Relaxed crystal structures

LiCaH3 (Pm-3m), relaxed in r2SCAN:
{"group": "Pm-3m", "cell": {"a": 3.609}, "sites": [["Ca", "1a", 0, 0, 0], ["Li", "1b", 0.5, 0.5, 0.5], ["H", "3c", 0, 0.5, 0.5]]}

LiCaH3 (Pnma), relaxed in r2SCAN:
{"group": "Pnma", "cell": {"a": 5.515, "b": 7.34, "c": 5.105}, "sites": [["Ca", "4c", 0.0688, 0.25, 0.9837], ["Li", "4b", 0, 0, 0.5], ["H", "4c", 0.4697, 0.25, 0.0775], ["H", "8d", 0.3026, 0.0443, 0.6971]]}
